Relaxed point defects in Tm2OS2 (P21/c)

Each is one defect in a periodic cell, named by the atoms that it adds and removes. Nearby atoms may have rearranged, and its site needn't be the most stable one. Unless it was free, the lattice is the bulk crystal's, which may come from another functional.

Tm in place of one S atom (O12S23Tm25, charge -3), loosely relaxed in r2SCAN:
60
Lattice="-1.1227 -6.7546 6.6601 -7.0174 0 -6.6532 9.2628 -6.7546 -6.667" pbc="T T T"
O 0.871 -7.35 -11.016
S 3.099 -9.237 -9.478
O 2.38 -6.253 -9.024
Tm 0.83 -7.776 -8.874
Tm 4.313 -7.047 -8.383
Tm -1.602 -3.648 -8.312
Tm 1.993 -11.109 -7.851
O 0.443 -9.527 -7.663
Tm 1.697 -4.615 -7.696
S -0.581 -6.006 -7.343
S -3.587 -4.696 -6.77
S 5.798 -8.606 -6.527
S 2.472 -7.541 -6.244
S -5.67 -0.886 -6.152
O 1.932 -10.687 -5.708
O 1.814 -4.112 -5.563
Tm 0.364 -9.145 -5.486
Tm 3.778 -9.665 -5.119
Tm 6.033 -6.402 -5.053
Tm -2.081 -6.467 -4.981
Tm -4.386 -2.926 -4.92
Tm 1.378 -12.469 -4.492
O -0.179 -7.384 -4.286
Tm 1.455 -5.908 -4.35
S -0.854 -4.32 -3.866
S -0.785 -10.966 -3.846
S -4.115 -5.284 -3.578
S 4.119 -5.213 -3.565
S 3.942 -11.822 -3.507
S 5.142 -8.342 -3.165
S -2.911 -8.266 -3.147
S -2.878 -1.438 -3.114
S 1.936 -2.471 -2.847
O 1.358 -6.06 -2.218
Tm -0.255 -0.957 -2.17
Tm 0.026 -7.916 -2.095
Tm 2.921 -9.725 -1.979
Tm 5.738 -10.639 -1.75
Tm -4.909 -7.098 -1.7
Tm 3.434 -6.797 -1.651
Tm -2.631 -3.741 -1.73
Tm 0.841 -4.294 -1.126
O -0.765 -2.769 -1.032
O -0.87 -9.634 -0.901
S -1.343 -5.88 -0.548
S 6.876 -12.63 -0.444
S 3.498 -11.681 -0.229
S -4.626 -4.88 -0.229
S 4.633 -8.707 0.14
S -3.524 -8.551 0.22
S 1.4 -7.743 0.417
O 0.719 -3.947 1.049
Tm -0.838 -2.38 1.136
Tm -0.805 -9.209 1.228
Tm 2.643 -9.845 1.581
Tm -3.213 -6.364 1.661
Tm 0.29 -5.817 2.093
O -1.324 -7.348 2.303
S -1.908 -4.283 2.811
O 0.224 -6.16 4.292

Tm in place of one S atom (O12S23Tm25, charge +2, atomic moments summing to 0.8 μB), loosely relaxed in r2SCAN:
60
Lattice="-1.1227 -6.7546 6.6601 -7.0174 0 -6.6532 9.2628 -6.7546 -6.667" pbc="T T T"
O 0.845 -7.357 -10.965
S 3.131 -9.263 -9.428
O 2.439 -6.173 -9.026
Tm 0.932 -7.807 -8.851
Tm 4.338 -7.097 -8.371
Tm -1.634 -3.65 -8.319
Tm 2.053 -11.169 -7.833
O 0.456 -9.568 -7.661
Tm 1.568 -4.621 -7.705
S -0.56 -6.046 -7.365
S -3.55 -4.745 -6.761
S 5.818 -8.549 -6.536
S 2.479 -7.552 -6.19
S -5.624 -0.845 -6.097
O 1.938 -10.697 -5.684
O 1.832 -4.038 -5.641
Tm 0.364 -9.152 -5.501
Tm 3.846 -9.712 -5.227
Tm 6.041 -6.406 -4.977
Tm -4.383 -2.949 -4.96
Tm -2.081 -6.433 -4.946
Tm 1.326 -12.494 -4.534
Tm 1.39 -5.795 -4.393
O -0.176 -7.379 -4.283
S -0.833 -4.287 -3.864
S -0.785 -10.956 -3.849
S 4.079 -5.224 -3.567
S 3.987 -11.854 -3.536
S -4.079 -5.248 -3.548
S 5.004 -8.378 -3.151
S -2.924 -8.269 -3.169
S -2.91 -1.424 -3.139
S 1.963 -2.51 -2.808
O 1.376 -6.15 -2.269
Tm -0.215 -0.983 -2.194
Tm -0.138 -7.816 -2.093
Tm 3.04 -9.857 -2.01
Tm 5.832 -10.657 -1.722
Tm -4.886 -7.118 -1.701
Tm -2.638 -3.73 -1.709
Tm 3.312 -6.78 -1.579
Tm 0.781 -4.327 -1.142
O -0.857 -9.613 -0.962
O -0.774 -2.771 -1.028
S -1.368 -5.879 -0.558
S 6.846 -12.682 -0.464
S 3.507 -11.649 -0.209
S -4.603 -4.889 -0.237
S 4.553 -8.695 0.103
S -3.502 -8.577 0.212
S 1.372 -7.691 0.477
O 0.753 -3.929 1.015
Tm -0.8 -2.357 1.125
Tm -0.836 -9.155 1.197
Tm -3.189 -6.378 1.64
Tm 2.593 -9.768 1.683
Tm 0.283 -5.781 2.121
O -1.324 -7.325 2.309
S -1.906 -4.25 2.787
O 0.247 -6.185 4.299

Tm in place of one S atom (O12S23Tm25, charge +4, atomic moments summing to 0.8 μB), loosely relaxed in r2SCAN:
60
Lattice="-1.1227 -6.7546 6.6601 -7.0174 0 -6.6532 9.2628 -6.7546 -6.667" pbc="T T T"
O 0.738 -7.237 -10.982
S 3.107 -9.19 -9.479
O 2.465 -6.051 -9.066
Tm 0.967 -7.702 -8.89
Tm 4.36 -7.048 -8.456
Tm -1.73 -3.623 -8.169
Tm 1.964 -11.071 -7.897
O 0.417 -9.457 -7.751
Tm 1.528 -4.651 -7.461
S -0.624 -6.072 -7.417
S -3.609 -4.839 -6.663
S 5.836 -8.547 -6.612
S -2.476 -1.798 -6.4
S 2.522 -7.435 -6.228
S -5.692 -0.861 -6.158
O 1.94 -10.648 -5.766
Tm 0.414 -8.968 -5.602
Tm 3.878 -9.741 -5.394
O 1.802 -4.055 -5.441
Tm 0.184 -2.493 -5.287
Tm 5.962 -6.462 -5.177
Tm -2.036 -6.432 -4.877
Tm -4.414 -2.934 -4.921
Tm 1.31 -12.506 -4.665
O -0.1 -7.305 -4.237
Tm 1.492 -5.821 -4.242
S 3.998 -11.948 -3.678
S -0.805 -4.363 -3.726
S -4.131 -5.294 -3.563
S 4.284 -5.207 -3.541
S -0.019 -10.394 -3.389
S 4.678 -8.535 -3.185
S -2.914 -8.277 -3.098
S -2.855 -1.449 -3.123
S 1.973 -2.459 -2.868
Tm 2.501 -10.168 -2.54
O 1.506 -6.212 -2.173
Tm -0.335 -7.831 -2.096
Tm -0.236 -0.947 -2.111
Tm -4.933 -7.099 -1.686
Tm -2.583 -3.775 -1.72
Tm 5.646 -10.463 -1.629
Tm 3.5 -6.892 -1.489
Tm 0.843 -4.337 -1.124
O -0.757 -2.793 -1.005
O -1.016 -9.707 -0.718
S 1.671 -8.604 -0.545
S 6.764 -12.532 -0.405
S -1.22 -5.94 -0.41
S 3.44 -11.551 -0.344
S -4.536 -4.917 -0.274
S 4.785 -8.708 0.356
O 0.734 -3.896 1.039
Tm -0.825 -2.36 1.131
Tm -3.161 -6.381 1.646
Tm 2.652 -9.829 1.667
Tm 0.189 -5.657 2.216
O -1.263 -7.322 2.336
S -1.97 -4.203 2.831
O 0.188 -6.128 4.344

Tm in place of one S atom (O12S23Tm25, charge -2, atomic moments summing to 1 μB), relaxed in r2SCAN:
60
Lattice="-1.1227 -6.7546 6.6601 -7.0174 0 -6.6532 9.2628 -6.7546 -6.667" pbc="T T T"
O 0.874 -7.352 -11.007
S 3.096 -9.246 -9.478
O 2.388 -6.261 -9.016
Tm 0.836 -7.782 -8.866
Tm 4.316 -7.059 -8.371
Tm -1.607 -3.65 -8.317
Tm 1.984 -11.13 -7.855
O 0.433 -9.538 -7.66
Tm 1.698 -4.607 -7.71
S -0.56 -5.985 -7.349
S -3.562 -4.709 -6.747
S 5.8 -8.61 -6.528
S 2.479 -7.548 -6.212
S -5.653 -0.891 -6.15
O 1.929 -10.705 -5.717
O 1.816 -4.082 -5.589
Tm 0.371 -9.154 -5.487
Tm 3.788 -9.7 -5.147
Tm 6.03 -6.414 -5.035
Tm -2.084 -6.465 -4.947
Tm -4.395 -2.931 -4.931
Tm 1.375 -12.48 -4.49
Tm 1.43 -5.855 -4.379
O -0.179 -7.374 -4.287
S -0.789 -10.978 -3.868
S -0.842 -4.299 -3.865
S -4.096 -5.268 -3.552
S 4.109 -5.19 -3.58
S 3.937 -11.827 -3.5
S 5.13 -8.356 -3.16
S -2.929 -8.276 -3.161
S -2.891 -1.446 -3.118
S 1.94 -2.493 -2.819
O 1.394 -6.071 -2.247
Tm -0.236 -0.979 -2.177
Tm -0.01 -7.864 -2.089
Tm 2.929 -9.688 -1.959
Tm 5.74 -10.674 -1.736
Tm -4.9 -7.113 -1.696
Tm 3.442 -6.751 -1.652
Tm -2.635 -3.739 -1.703
Tm 0.814 -4.317 -1.137
O -0.775 -2.778 -1.025
O -0.857 -9.612 -0.931
S 6.876 -12.674 -0.465
S -1.36 -5.87 -0.544
S 3.515 -11.673 -0.223
S -4.624 -4.897 -0.228
S 4.603 -8.664 0.114
S -3.516 -8.559 0.228
S 1.387 -7.721 0.444
O 0.735 -3.952 1.034
Tm -0.827 -2.377 1.143
Tm -0.816 -9.188 1.205
Tm 2.648 -9.822 1.577
Tm -3.228 -6.362 1.664
Tm 0.278 -5.816 2.103
O -1.333 -7.344 2.306
S -1.905 -4.291 2.812
O 0.236 -6.179 4.286
